Relaxed structures from a DFT study of Ni on W's site in free-standing monolayer 2H-WS2

They can include metastable forms and reference structures, such as a clean host or a free molecule. Learned potentials proposed many of the starting structures, and made any amorphous part.

A slab (NiS72W35, charge -1, net moment 1 μB), relaxed in HSE06:
108
Lattice="18.9535 0 0 -9.4768 16.4142 0 0 0 19" pbc="T T F"
S 7.772 15.424 7.81
S 6.292 12.724 7.925
S 9.507 12.731 7.941
S 4.686 15.488 7.924
S 6.299 1.823 8.028
S 9.466 1.822 7.996
S 12.628 1.826 7.97
S 15.814 1.849 7.96
S 4.729 4.545 8.028
S -1.561 4.59 8.003
S 1.581 4.575 8.032
S 7.89 4.551 8.004
S 11.056 4.558 7.987
S 14.223 4.57 7.985
S -3.155 7.305 7.994
S 0.002 7.303 8.011
S 3.156 7.294 8.007
S 6.311 7.28 7.994
S 9.479 7.285 7.985
S 12.641 7.293 7.987
S -4.733 10.034 7.993
S -1.582 10.035 7.998
S 1.57 10.027 7.991
S 4.726 10.016 7.974
S 7.892 10.008 7.967
S 11.073 10.019 7.983
S -6.305 12.773 8.002
S -3.164 12.77 8.011
S -0.012 12.765 7.991
S 3.135 12.751 7.961
S -4.744 15.501 8.031
S -1.59 15.502 8.009
S 1.561 15.499 7.978
S 3.126 1.809 8.094
S 0.005 1.763 8.192
S -8.005 15.554 8.207
W 7.91 13.646 9.429
W 6.315 16.386 9.422
W 11.058 2.732 9.541
W 14.216 2.729 9.524
W 9.479 5.467 9.549
W 12.639 5.469 9.543
W -4.738 8.21 9.55
W 7.897 8.198 9.539
W 11.059 8.199 9.542
W 3.156 10.942 9.536
W 6.307 10.934 9.517
W 9.472 10.927 9.521
W 1.577 13.674 9.537
W 4.73 13.67 9.489
W 3.153 16.408 9.52
W 4.739 2.737 9.605
W 7.898 2.732 9.567
W -1.62 2.805 9.585
W 1.57 2.822 9.646
W -3.156 5.487 9.555
W 0.005 5.498 9.586
W 3.165 5.49 9.584
W 6.317 5.47 9.566
W -1.582 8.218 9.56
W 1.58 8.22 9.563
W 4.739 8.212 9.551
W -6.308 10.941 9.553
W -3.158 10.94 9.559
W -0.001 10.946 9.553
W 11.044 13.597 9.573
W -4.732 13.675 9.583
W -1.577 13.675 9.563
W -6.274 16.365 9.642
W -3.153 16.411 9.584
W 0.002 16.412 9.553
Ni 0.474 0.308 9.778
S 8.055 15.582 10.845
S 6.338 12.79 11.035
S 4.774 15.495 11.037
S 6.335 1.824 11.142
S 9.491 1.821 11.111
S 12.644 1.813 11.086
S 15.786 1.766 11.059
S 14.215 4.546 11.097
S 4.749 4.576 11.143
S 7.907 4.562 11.117
S 11.063 4.554 11.101
S -3.167 7.306 11.114
S -0.003 7.328 11.129
S 3.168 7.325 11.125
S 6.323 7.304 11.11
S 9.478 7.294 11.1
S 12.634 7.29 11.102
S -4.74 10.025 11.114
S -1.577 10.038 11.117
S 1.586 10.048 11.11
S 4.744 10.046 11.096
S 7.889 10.029 11.083
S 11.047 10.024 11.094
S -6.316 12.741 11.141
S 9.422 12.747 11.072
S -3.147 12.754 11.126
S 0.012 12.768 11.111
S 3.175 12.774 11.081
S -1.559 15.497 11.124
S 1.596 15.497 11.096
S 3.167 1.829 11.178
S 0.001 1.936 11.19
S -1.596 4.606 11.15
S 1.59 4.641 11.175
S -7.85 15.463 11.172
S -4.685 15.474 11.172

A slab (NiS72W35, charge -1, net moment 5 μB), relaxed in HSE06:
108
Lattice="18.9535 0 0 -9.4768 16.4142 0 0 0 19" pbc="T T F"
S 6.318 1.822 7.942
S 9.477 1.824 7.942
S 12.636 1.822 7.943
S -1.58 4.586 7.935
S 1.58 4.586 7.934
S 4.737 4.56 7.942
S 7.897 4.559 7.942
S 11.057 4.559 7.943
S 14.216 4.56 7.943
S -3.159 7.301 7.941
S 0 7.307 7.94
S 3.159 7.302 7.94
S 6.318 7.295 7.942
S 9.477 7.296 7.943
S 12.636 7.295 7.942
S -4.733 10.027 7.941
S -1.577 10.032 7.94
S 1.577 10.032 7.94
S 4.733 10.028 7.941
S 7.896 10.032 7.943
S 11.057 10.031 7.943
S -6.295 12.753 7.934
S -3.148 12.76 7.94
S 0 12.764 7.94
S 3.149 12.761 7.941
S 6.295 12.753 7.935
S -4.715 15.489 7.934
S -1.573 15.499 7.94
S 1.574 15.499 7.941
S 4.715 15.49 7.936
S 0 1.846 7.966
S 3.149 1.818 7.952
S 15.805 1.818 7.954
S 9.477 12.778 7.953
S -7.877 15.491 7.966
S 7.878 15.491 7.967
Ni 0 -0.001 9.501
W 9.477 -0.001 9.5
W 4.738 2.735 9.499
W 7.898 2.735 9.499
W 11.056 2.735 9.5
W 14.216 2.735 9.501
W -1.585 2.781 9.5
W 1.585 2.781 9.499
W -3.159 5.482 9.5
W 0 5.489 9.499
W 3.159 5.482 9.499
W 6.317 5.472 9.499
W 9.477 5.471 9.5
W 12.637 5.472 9.5
W -4.737 8.208 9.5
W -1.579 8.213 9.5
W 1.58 8.213 9.499
W 4.737 8.208 9.499
W 7.897 8.207 9.499
W 11.057 8.207 9.5
W -6.308 10.937 9.5
W -3.153 10.939 9.5
W 0 10.943 9.5
W 3.154 10.94 9.5
W 6.308 10.937 9.5
W 9.477 10.944 9.5
W -7.86 13.651 9.5
W -4.723 13.67 9.499
W -1.574 13.675 9.5
W 1.574 13.675 9.5
W 4.723 13.67 9.501
W 7.861 13.651 9.5
W -6.275 16.396 9.499
W -3.149 16.409 9.499
W 3.149 16.409 9.501
W 6.275 16.396 9.501
S 0.001 1.847 11.034
S 3.149 1.818 11.046
S 15.805 1.818 11.047
S 9.477 12.778 11.047
S -7.877 15.491 11.034
S 7.878 15.491 11.035
S 6.318 1.823 11.056
S 9.477 1.824 11.057
S 12.636 1.823 11.057
S -1.58 4.586 11.065
S 1.58 4.586 11.064
S 4.737 4.56 11.056
S 7.897 4.559 11.056
S 11.057 4.559 11.057
S 14.216 4.56 11.057
S -3.159 7.302 11.059
S 0 7.307 11.059
S 3.159 7.301 11.058
S 6.318 7.295 11.057
S 9.477 7.296 11.056
S 12.636 7.295 11.057
S -4.733 10.028 11.059
S -1.577 10.032 11.06
S 1.577 10.032 11.06
S 4.733 10.027 11.059
S 7.896 10.031 11.057
S 11.057 10.031 11.057
S -6.295 12.753 11.065
S -3.148 12.761 11.059
S 0 12.764 11.06
S 3.148 12.76 11.06
S 6.296 12.753 11.065
S -4.715 15.49 11.064
S -1.574 15.499 11.059
S 1.574 15.499 11.059
S 4.715 15.489 11.066

A slab (NiS72W35, charge -1, net moment 3 μB), relaxed in HSE06:
108
Lattice="18.9535 0 0 -9.4768 16.4142 0 0 0 19" pbc="T T F"
S 7.731 15.405 7.837
S 6.256 12.714 7.933
S 4.661 15.475 7.933
S 3.174 1.832 8.05
S 6.323 1.828 8.015
S 9.476 1.826 7.991
S 12.634 1.825 7.973
S 15.826 1.827 7.979
S -1.556 4.574 7.995
S 1.588 4.562 8.018
S 4.744 4.561 8.015
S 7.902 4.562 7.997
S 11.062 4.563 7.986
S 14.227 4.563 7.984
S -3.154 7.297 7.993
S 0.003 7.294 8.004
S 3.157 7.291 7.999
S 6.319 7.293 7.992
S 9.483 7.299 7.986
S 12.641 7.299 7.986
S -4.735 10.035 7.993
S -1.584 10.028 7.993
S 1.565 10.02 7.988
S 4.719 10.011 7.977
S 7.898 10.029 7.974
S 11.064 10.04 7.985
S 3.119 12.743 7.964
S -6.293 12.779 7.996
S -3.159 12.769 8.004
S -0.017 12.759 7.988
S 9.495 12.792 7.98
S -4.732 15.509 8.018
S -1.584 15.502 7.999
S 1.553 15.495 7.977
S 0.014 1.742 8.15
S -7.96 15.552 8.149
W 9.476 -0.001 9.548
W 11.064 2.736 9.54
W 14.222 2.727 9.529
W 9.486 5.477 9.546
W 12.644 5.473 9.542
W -4.736 8.208 9.548
W 4.737 8.207 9.549
W 7.901 8.213 9.541
W 11.062 8.214 9.542
W -0.006 10.939 9.55
W 3.144 10.934 9.538
W 6.298 10.928 9.526
W 9.472 10.953 9.53
W 1.564 13.67 9.537
W 4.703 13.658 9.504
W 7.825 13.658 9.458
W 3.136 16.405 9.524
W 6.264 16.362 9.455
W 3.228 0.009 9.617
W 6.335 -0.001 9.572
W 4.761 2.748 9.585
W 7.911 2.741 9.559
W -1.583 2.789 9.575
W 1.622 2.791 9.615
W -3.151 5.474 9.551
W 0.008 5.482 9.573
W 3.166 5.486 9.572
W 6.329 5.48 9.559
W -1.58 8.21 9.555
W 1.58 8.21 9.557
W -6.311 10.948 9.552
W -3.156 10.941 9.555
W -7.852 13.648 9.576
W -4.725 13.68 9.573
W -1.577 13.677 9.557
Ni 0.465 0.268 9.725
S 7.918 15.515 10.927
S 6.348 1.83 11.129
S 9.495 1.825 11.107
S 12.645 1.815 11.088
S 15.8 1.767 11.058
S 14.22 4.546 11.096
S -1.582 4.588 11.139
S 4.759 4.582 11.129
S 7.914 4.569 11.112
S 11.067 4.56 11.099
S -3.162 7.297 11.109
S 0 7.311 11.12
S 3.165 7.312 11.12
S 6.328 7.309 11.107
S 9.483 7.304 11.099
S 12.637 7.296 11.101
S -4.738 10.026 11.109
S -1.58 10.03 11.114
S 1.576 10.035 11.109
S 4.731 10.034 11.098
S 7.894 10.044 11.089
S 11.047 10.041 11.097
S -6.293 12.75 11.14
S -3.145 12.758 11.12
S 0.002 12.762 11.109
S 3.148 12.761 11.089
S 6.291 12.765 11.062
S 9.43 12.8 11.059
S -1.561 15.499 11.12
S 1.578 15.495 11.097
S 4.724 15.481 11.061
S 3.202 1.849 11.163
S 0.014 1.875 11.159
S 1.595 4.607 11.155
S -7.846 15.49 11.157
S -4.688 15.492 11.155

A slab (NiS72W35, charge -1, net moment 1 μB), relaxed in HSE06:
108
Lattice="18.9535 0 0 -9.4768 16.4142 0 0 0 19" pbc="T T F"
S -0.016 1.974 7.801
S -7.764 15.405 7.789
S 3.153 1.821 7.853
S 6.332 1.823 7.882
S 9.488 1.824 7.914
S 12.641 1.817 7.94
S 14.209 4.548 7.932
S -1.601 4.604 7.892
S 1.586 4.628 7.863
S 4.745 4.571 7.883
S 7.905 4.564 7.907
S 11.059 4.558 7.925
S -3.166 7.304 7.913
S -0.002 7.322 7.897
S 3.167 7.32 7.899
S 6.324 7.306 7.913
S 9.477 7.299 7.924
S 12.632 7.293 7.925
S -4.732 10.018 7.912
S -1.573 10.032 7.907
S 1.586 10.043 7.912
S 4.743 10.044 7.926
S 7.895 10.041 7.938
S 11.046 10.032 7.929
S -6.285 12.721 7.889
S -3.132 12.748 7.895
S 0.015 12.764 7.912
S 3.169 12.772 7.938
S -4.668 15.471 7.858
S -1.551 15.494 7.898
S 1.591 15.499 7.927
S 15.791 1.782 7.975
S 6.325 12.789 7.982
S 9.437 12.787 7.964
S 4.752 15.497 7.979
S 7.997 15.575 8.151
Ni 0.372 0.191 9.176
W 4.732 2.73 9.421
W 1.554 2.793 9.385
W 0.002 5.498 9.445
W 3.164 5.487 9.442
W -7.854 13.634 9.444
W -4.71 13.664 9.442
W -6.273 16.359 9.383
W -3.139 16.409 9.44
W 7.895 2.734 9.458
W 11.054 2.735 9.485
W 14.211 2.733 9.505
W -1.603 2.8 9.457
W -3.163 5.489 9.475
W 6.316 5.471 9.458
W 9.475 5.471 9.476
W 12.634 5.473 9.485
W -4.737 8.207 9.478
W -1.579 8.215 9.467
W 1.581 8.216 9.462
W 4.739 8.21 9.471
W 7.897 8.207 9.483
W 11.056 8.207 9.483
W -6.303 10.929 9.472
W -3.15 10.937 9.466
W 0.003 10.942 9.471
W 3.155 10.941 9.485
W 6.31 10.935 9.502
W 9.475 10.945 9.499
W -1.569 13.673 9.461
W 1.576 13.674 9.486
W 4.719 13.67 9.53
W 0.002 16.412 9.472
W 3.143 16.411 9.505
W 7.87 13.673 9.594
W 6.285 16.386 9.598
S -0.009 1.831 10.908
S 3.118 1.799 10.931
S -7.894 15.501 10.894
S 6.297 1.821 10.996
S 9.462 1.824 11.029
S 4.727 4.541 10.996
S -1.569 4.597 11.023
S 1.582 4.566 10.988
S 7.886 4.554 11.021
S 11.05 4.562 11.039
S 14.216 4.571 11.045
S -3.154 7.305 11.034
S 0.005 7.303 11.018
S 3.157 7.291 11.017
S 6.312 7.284 11.028
S 9.475 7.291 11.038
S 12.637 7.297 11.04
S -4.726 10.029 11.033
S -1.576 10.031 11.029
S 1.573 10.025 11.033
S 4.727 10.015 11.045
S 11.067 10.029 11.043
S -6.282 12.759 11.016
S -3.149 12.764 11.017
S -0.008 12.761 11.033
S -4.724 15.497 10.987
S -1.583 15.5 11.017
S 1.556 15.498 11.047
S 12.622 1.828 11.057
S 15.816 1.854 11.065
S 7.897 10.022 11.053
S 3.131 12.749 11.061
S 6.276 12.723 11.095
S 9.515 12.774 11.06
S 4.669 15.484 11.102
S 7.743 15.421 11.211

A slab (NiS72W35, charge -1, net moment 3 μB), relaxed in HSE06:
108
Lattice="18.9535 0 0 -9.4768 16.4142 0 0 0 19" pbc="T T F"
S 6.317 1.823 7.942
S 9.476 1.824 7.942
S 12.633 1.824 7.942
S -1.581 4.591 7.933
S 1.579 4.586 7.934
S 4.736 4.559 7.942
S 7.896 4.56 7.942
S 11.055 4.56 7.943
S 14.214 4.562 7.942
S -3.159 7.302 7.94
S 0.001 7.308 7.94
S 3.159 7.301 7.94
S 6.317 7.295 7.942
S 9.476 7.296 7.942
S 12.635 7.296 7.942
S -4.731 10.025 7.94
S -1.575 10.031 7.939
S 1.578 10.032 7.939
S 4.733 10.028 7.94
S 7.896 10.033 7.942
S 11.057 10.032 7.942
S -6.289 12.747 7.935
S -3.144 12.758 7.939
S 0.002 12.763 7.939
S 3.148 12.76 7.94
S 6.295 12.753 7.934
S -4.707 15.487 7.935
S -1.571 15.498 7.94
S 1.573 15.499 7.94
S 4.71 15.488 7.933
S -0.005 1.842 7.977
S 3.147 1.814 7.953
S 15.801 1.82 7.955
S 9.479 12.782 7.953
S -7.843 15.471 7.95
S 7.879 15.497 7.976
W 9.477 -0.001 9.5
W 4.736 2.734 9.499
W 7.896 2.735 9.499
W 11.054 2.735 9.5
W 14.212 2.737 9.5
W -1.591 2.792 9.501
W 1.581 2.782 9.5
W -3.161 5.484 9.5
W 0 5.491 9.5
W 3.159 5.483 9.499
W 6.316 5.472 9.499
W 9.475 5.472 9.499
W 12.635 5.473 9.5
W -4.737 8.207 9.5
W -1.579 8.213 9.5
W 1.58 8.213 9.499
W 4.737 8.208 9.499
W 7.896 8.209 9.499
W 11.056 8.208 9.499
W -6.306 10.933 9.499
W -3.151 10.938 9.499
W 0.001 10.942 9.5
W 3.154 10.939 9.5
W 6.308 10.937 9.499
W 9.477 10.946 9.499
W -7.852 13.65 9.499
W -4.716 13.665 9.499
W -1.571 13.674 9.499
W 1.575 13.675 9.5
W 4.721 13.669 9.5
W 7.858 13.655 9.499
Ni -9.413 16.376 9.502
W -6.271 16.39 9.499
W -3.145 16.409 9.499
W 3.147 16.41 9.5
W 6.263 16.396 9.5
S -0.004 1.843 11.024
S 3.147 1.814 11.045
S 15.801 1.82 11.046
S 9.479 12.782 11.045
S -7.842 15.471 11.048
S 7.879 15.498 11.023
S 6.317 1.823 11.056
S 9.475 1.824 11.057
S 12.633 1.824 11.058
S -1.581 4.592 11.067
S 1.58 4.586 11.065
S 4.736 4.559 11.056
S 7.896 4.56 11.056
S 11.055 4.56 11.056
S 14.214 4.562 11.058
S -3.159 7.302 11.059
S 0.001 7.308 11.06
S 3.159 7.301 11.059
S 6.317 7.295 11.057
S 9.476 7.296 11.056
S 12.635 7.296 11.057
S -4.731 10.026 11.059
S -1.575 10.031 11.06
S 1.578 10.032 11.06
S 4.733 10.027 11.059
S 7.897 10.033 11.056
S 11.056 10.032 11.056
S -6.289 12.747 11.063
S -3.144 12.758 11.06
S 0.002 12.763 11.06
S 3.148 12.759 11.06
S 6.295 12.753 11.065
S -4.707 15.487 11.062
S -1.571 15.498 11.059
S 1.573 15.499 11.059
S 4.71 15.488 11.067

A slab (NiS72W35, charge -1, net moment 3 μB), relaxed in HSE06:
108
Lattice="18.9535 0 0 -9.4768 16.4142 0 0 0 19" pbc="T T F"
S 6.317 1.821 7.943
S 9.477 1.822 7.942
S 12.637 1.821 7.942
S -1.582 4.593 7.936
S 1.582 4.593 7.936
S 4.737 4.557 7.943
S 7.897 4.557 7.943
S 11.057 4.557 7.942
S 14.216 4.558 7.942
S -3.16 7.303 7.94
S 0 7.311 7.938
S 3.16 7.303 7.94
S 6.318 7.293 7.942
S 9.477 7.292 7.943
S 12.636 7.293 7.942
S -4.733 10.026 7.94
S -1.577 10.033 7.939
S 1.577 10.033 7.939
S 4.733 10.026 7.94
S 7.896 10.027 7.942
S 11.057 10.027 7.942
S -6.291 12.748 7.933
S 6.292 12.748 7.933
S -3.147 12.759 7.94
S 0 12.763 7.939
S 3.147 12.759 7.939
S -4.715 15.488 7.935
S -1.574 15.498 7.94
S 1.573 15.498 7.94
S 4.714 15.488 7.934
S 3.144 1.816 7.954
S 15.81 1.816 7.953
S 0 1.885 7.951
S 9.477 12.774 7.955
S -7.882 15.487 7.977
S 7.883 15.487 7.975
Ni 0.001 0.073 9.502
W 4.736 2.733 9.5
W 7.897 2.733 9.5
W 11.057 2.733 9.499
W 14.218 2.733 9.499
W -1.581 2.787 9.499
W 1.582 2.788 9.5
W -3.161 5.485 9.499
W 0 5.496 9.499
W 3.161 5.485 9.499
W 6.317 5.47 9.5
W 9.477 5.469 9.5
W 12.637 5.47 9.499
W -4.737 8.207 9.499
W -1.58 8.215 9.499
W 1.58 8.215 9.499
W 4.737 8.207 9.499
W 7.896 8.204 9.5
W 11.058 8.204 9.5
W -6.308 10.933 9.5
W -3.153 10.939 9.5
W 0 10.943 9.499
W 3.153 10.939 9.499
W 6.308 10.933 9.5
W 9.477 10.938 9.5
W -7.854 13.64 9.501
W 7.854 13.64 9.5
W -4.721 13.667 9.5
W -1.573 13.674 9.5
W 1.574 13.674 9.499
W 4.722 13.667 9.499
W -6.277 16.39 9.501
W -3.149 16.407 9.5
W 0 16.411 9.499
W 3.149 16.407 9.499
W 6.277 16.39 9.499
S 3.144 1.817 11.046
S 15.81 1.816 11.045
S 0 1.885 11.048
S 9.477 12.773 11.046
S -7.882 15.486 11.026
S 7.882 15.487 11.024
S 6.317 1.821 11.057
S 9.477 1.822 11.057
S 12.637 1.821 11.056
S -1.581 4.593 11.063
S 1.582 4.593 11.063
S 4.737 4.558 11.057
S 7.897 4.557 11.057
S 11.057 4.557 11.056
S 14.217 4.557 11.056
S -3.16 7.303 11.059
S 0 7.311 11.06
S 3.16 7.303 11.059
S 6.318 7.293 11.057
S 9.477 7.292 11.056
S 12.636 7.292 11.057
S -4.732 10.025 11.059
S -1.577 10.033 11.06
S 1.577 10.033 11.06
S 4.733 10.025 11.059
S 7.896 10.027 11.057
S 11.058 10.027 11.057
S -6.29 12.747 11.067
S 6.291 12.747 11.067
S -3.147 12.759 11.06
S 0 12.763 11.06
S 3.147 12.759 11.059
S -4.714 15.487 11.066
S -1.573 15.498 11.059
S 1.574 15.498 11.059
S 4.714 15.488 11.065

A slab (NiS72W35, charge -2, net moment 2 μB), relaxed in r2SCAN+rVV10:
108
Lattice="19.0199 0 0 -9.5099 16.4717 0 0 0 19" pbc="T T F"
S 7.787 15.469 7.819
S 3.135 12.79 7.948
S 6.295 12.764 7.916
S 9.532 12.803 7.947
S 4.69 15.532 7.915
S 6.336 1.831 8.008
S 9.507 1.829 7.98
S 12.68 1.828 7.959
S 15.884 1.836 7.964
S -1.561 4.596 7.986
S 1.591 4.588 8.01
S 4.755 4.573 8.008
S 7.925 4.573 7.987
S 11.101 4.575 7.974
S 14.28 4.577 7.974
S -3.165 7.324 7.982
S 0.001 7.325 7.994
S 3.166 7.32 7.988
S 6.337 7.314 7.979
S 9.516 7.318 7.973
S 12.688 7.32 7.974
S 4.736 10.049 7.961
S -4.753 10.071 7.98
S -1.591 10.066 7.981
S 1.569 10.059 7.975
S 7.92 10.054 7.957
S 11.107 10.066 7.972
S -6.327 12.827 7.985
S -3.176 12.815 7.995
S -0.018 12.805 7.974
S 1.561 15.548 7.963
S -4.758 15.56 8.009
S -1.594 15.555 7.989
S 3.17 1.833 8.055
S 0.012 1.766 8.161
S -8.021 15.611 8.174
W 7.897 13.696 9.439
W 6.312 16.418 9.438
W 11.103 2.741 9.532
W 14.274 2.731 9.52
W -3.159 5.497 9.546
W 9.518 5.491 9.538
W 12.69 5.488 9.534
W -4.753 8.238 9.54
W -1.587 8.244 9.549
W 4.753 8.24 9.54
W 7.927 8.236 9.53
W 11.101 8.235 9.533
W -6.332 10.99 9.543
W -3.17 10.979 9.548
W -0.007 10.98 9.542
W 3.157 10.975 9.526
W 6.318 10.97 9.512
W 9.502 10.98 9.517
W -1.584 13.723 9.55
W 1.573 13.717 9.527
W 4.727 13.708 9.487
W 0 16.467 9.541
W 3.154 16.458 9.513
W 7.935 2.745 9.553
W -1.606 2.808 9.574
W 1.617 2.826 9.624
W 4.769 2.754 9.584
W 0.007 5.511 9.572
W 3.175 5.512 9.568
W 6.347 5.496 9.553
W 1.584 8.245 9.55
W -4.749 13.728 9.569
W 11.099 13.663 9.564
W -6.274 16.461 9.62
W -3.159 16.465 9.567
Ni 0.526 0.332 9.741
S 8.011 15.599 10.867
S 6.332 12.819 11.045
S 4.759 15.536 11.048
S 6.366 1.832 11.129
S 9.528 1.827 11.103
S 12.692 1.816 11.083
S 15.856 1.768 11.056
S -1.59 4.611 11.144
S 4.772 4.598 11.13
S 7.94 4.581 11.109
S 11.107 4.571 11.095
S 14.271 4.558 11.092
S -3.175 7.326 11.107
S -0.002 7.347 11.12
S 3.177 7.347 11.118
S 6.347 7.334 11.102
S 9.515 7.325 11.094
S 12.682 7.318 11.097
S -4.758 10.064 11.106
S -1.587 10.07 11.111
S 1.583 10.077 11.105
S 4.75 10.076 11.092
S 7.916 10.071 11.08
S 11.086 10.069 11.09
S -6.333 12.798 11.136
S -3.16 12.802 11.117
S 0.004 12.808 11.105
S 3.168 12.809 11.08
S 9.459 12.814 11.065
S 1.591 15.546 11.091
S -1.567 15.55 11.116
S 3.205 1.85 11.165
S 0.015 1.922 11.181
S 1.6 4.644 11.164
S -7.878 15.536 11.165
S -4.706 15.539 11.16

A slab (NiS72W35, charge -2), relaxed in r2SCAN+rVV10:
108
Lattice="19.0199 0 0 -9.5099 16.4717 0 0 0 19" pbc="T T F"
S -6.282 12.773 7.816
S 6.282 12.773 7.816
S 9.51 12.8 7.809
S -7.839 15.517 7.783
S 7.839 15.518 7.784
S -4.722 15.558 7.838
S 4.723 15.558 7.839
S 6.337 1.839 7.9
S 9.51 1.834 7.894
S 12.683 1.838 7.901
S 3.149 1.887 7.922
S 15.871 1.886 7.924
S 4.745 4.585 7.915
S 7.921 4.576 7.898
S 11.099 4.576 7.898
S 14.275 4.584 7.916
S -3.155 7.307 7.906
S 0 7.297 7.924
S 3.155 7.308 7.905
S 6.331 7.315 7.89
S 9.51 7.315 7.883
S 12.689 7.314 7.891
S -4.736 10.048 7.875
S 4.736 10.049 7.875
S -1.576 10.052 7.889
S 1.576 10.052 7.889
S 7.914 10.054 7.856
S 11.106 10.054 7.857
S -3.148 12.802 7.869
S 0 12.804 7.879
S 3.147 12.802 7.869
S -1.577 15.558 7.881
S 1.577 15.558 7.882
S -1.563 4.535 7.966
S 1.563 4.535 7.965
S 0 1.567 8.203
Ni 9.51 15.891 9.171
W -7.857 13.706 9.34
W 7.857 13.705 9.34
W 3.259 0.046 9.416
W 15.76 0.045 9.418
W 7.923 8.241 9.437
W 11.097 8.241 9.437
W -6.328 10.98 9.418
W -3.162 10.978 9.44
W 3.162 10.978 9.44
W 6.328 10.98 9.418
W 9.51 10.987 9.393
W -4.746 13.722 9.411
W -1.578 13.726 9.44
W 1.578 13.725 9.44
W 4.746 13.721 9.411
W -3.166 16.456 9.443
W 0 16.468 9.45
W 3.166 16.455 9.444
W 7.928 2.745 9.457
W 11.092 2.745 9.458
W 4.758 2.754 9.475
W 14.263 2.754 9.476
W -3.161 5.499 9.486
W 0 5.49 9.519
W 3.161 5.5 9.485
W 6.342 5.497 9.463
W 9.51 5.493 9.454
W 12.678 5.497 9.464
W -4.749 8.235 9.453
W -1.583 8.239 9.47
W 1.583 8.239 9.469
W 4.749 8.236 9.453
W 0 10.98 9.45
W 1.607 2.74 9.575
W 17.413 2.74 9.576
S -8.024 15.646 10.77
S 8.024 15.645 10.77
S 9.51 12.856 10.902
S 6.352 1.817 11.017
S 9.51 1.825 11.016
S 12.667 1.817 11.018
S 4.766 4.587 11.035
S 7.929 4.578 11.019
S 11.091 4.578 11.02
S 14.254 4.587 11.036
S -3.174 7.336 11.033
S 0 7.343 11.046
S 3.174 7.336 11.032
S 6.346 7.336 11.013
S 9.51 7.335 11.003
S 12.674 7.336 11.013
S -4.758 10.077 10.999
S -1.586 10.078 11.017
S 1.586 10.078 11.017
S 4.758 10.077 10.999
S 7.933 10.09 10.976
S 11.087 10.09 10.976
S -6.344 12.827 10.969
S -3.173 12.814 10.991
S 0 12.813 11.007
S 3.173 12.814 10.991
S 6.344 12.827 10.969
S -4.752 15.534 11.002
S -1.585 15.549 11.009
S 1.584 15.549 11.009
S 4.752 15.534 11.003
S 3.209 1.812 11.053
S 15.811 1.812 11.055
S -1.599 4.604 11.088
S 1.6 4.604 11.087
S 0 1.946 11.217

A slab (NiS72W35, charge -2, net moment 2 μB), relaxed in r2SCAN+rVV10:
108
Lattice="19.0199 0 0 -9.5099 16.4717 0 0 0 19" pbc="T T F"
S 3.194 1.844 7.944
S 6.356 1.833 7.94
S 9.52 1.828 7.942
S 12.684 1.821 7.945
S -1.575 4.597 7.924
S 1.598 4.621 7.92
S 4.766 4.588 7.94
S 7.935 4.579 7.943
S 11.105 4.574 7.945
S 14.275 4.567 7.946
S -3.17 7.323 7.941
S -0.001 7.334 7.94
S 3.172 7.335 7.938
S 6.344 7.327 7.943
S 9.516 7.324 7.944
S 12.685 7.32 7.943
S -4.756 10.067 7.941
S -1.589 10.066 7.939
S 1.576 10.067 7.939
S 4.743 10.063 7.94
S 7.918 10.065 7.945
S 11.095 10.07 7.946
S -6.331 12.814 7.928
S -3.166 12.806 7.941
S -0.006 12.805 7.939
S 3.151 12.799 7.941
S 6.312 12.792 7.946
S -4.72 15.547 7.921
S 1.576 15.546 7.941
S 4.721 15.534 7.944
S -1.576 15.552 7.939
S 0.021 1.846 7.982
S 15.862 1.799 7.961
S 9.489 12.812 7.951
S 7.884 15.529 7.984
S -7.93 15.575 7.991
Ni 0.571 0.348 9.484
W 7.937 2.746 9.503
W 11.103 2.742 9.505
W 14.271 2.731 9.507
W -1.61 2.798 9.501
W 1.618 2.833 9.496
W 4.774 2.756 9.5
W -3.157 5.494 9.504
W 0.009 5.508 9.501
W 3.176 5.512 9.502
W 6.348 5.498 9.503
W 9.519 5.492 9.505
W 12.69 5.489 9.505
W -4.753 8.238 9.504
W -1.587 8.242 9.503
W 1.584 8.244 9.503
W 4.753 8.24 9.505
W 7.927 8.237 9.506
W 11.101 8.237 9.505
W -6.333 10.992 9.504
W -3.17 10.978 9.503
W -0.007 10.979 9.504
W 3.156 10.974 9.506
W 6.317 10.969 9.508
W 9.502 10.982 9.507
W -4.745 13.729 9.501
W -1.583 13.722 9.503
W 1.572 13.716 9.506
W 4.724 13.707 9.511
W 7.891 13.7 9.516
W 11.097 13.67 9.502
W 6.308 16.419 9.516
W -6.26 16.456 9.496
W -3.155 16.466 9.501
W 0.001 16.467 9.504
W 3.15 16.457 9.508
S 0.02 1.83 11.001
S 3.191 1.842 11.05
S -7.944 15.583 10.991
S 6.353 1.832 11.062
S 9.517 1.828 11.066
S 12.683 1.823 11.069
S 15.865 1.807 11.056
S -1.572 4.596 11.08
S 1.597 4.615 11.079
S 4.765 4.585 11.063
S 7.934 4.578 11.064
S 11.104 4.575 11.065
S 14.276 4.569 11.064
S -3.169 7.323 11.066
S -0.001 7.332 11.065
S 3.171 7.333 11.068
S 6.343 7.324 11.066
S 9.516 7.323 11.066
S 12.685 7.32 11.066
S -4.756 10.068 11.067
S -1.589 10.066 11.068
S 1.575 10.065 11.07
S 4.741 10.06 11.072
S 7.919 10.063 11.069
S 11.098 10.069 11.065
S -6.33 12.817 11.077
S -3.168 12.807 11.064
S -0.009 12.805 11.07
S 3.147 12.797 11.074
S 6.308 12.786 11.076
S 9.497 12.811 11.067
S -4.725 15.549 11.078
S 1.572 15.546 11.071
S 4.714 15.534 11.078
S 7.862 15.517 11.067
S -1.579 15.552 11.067
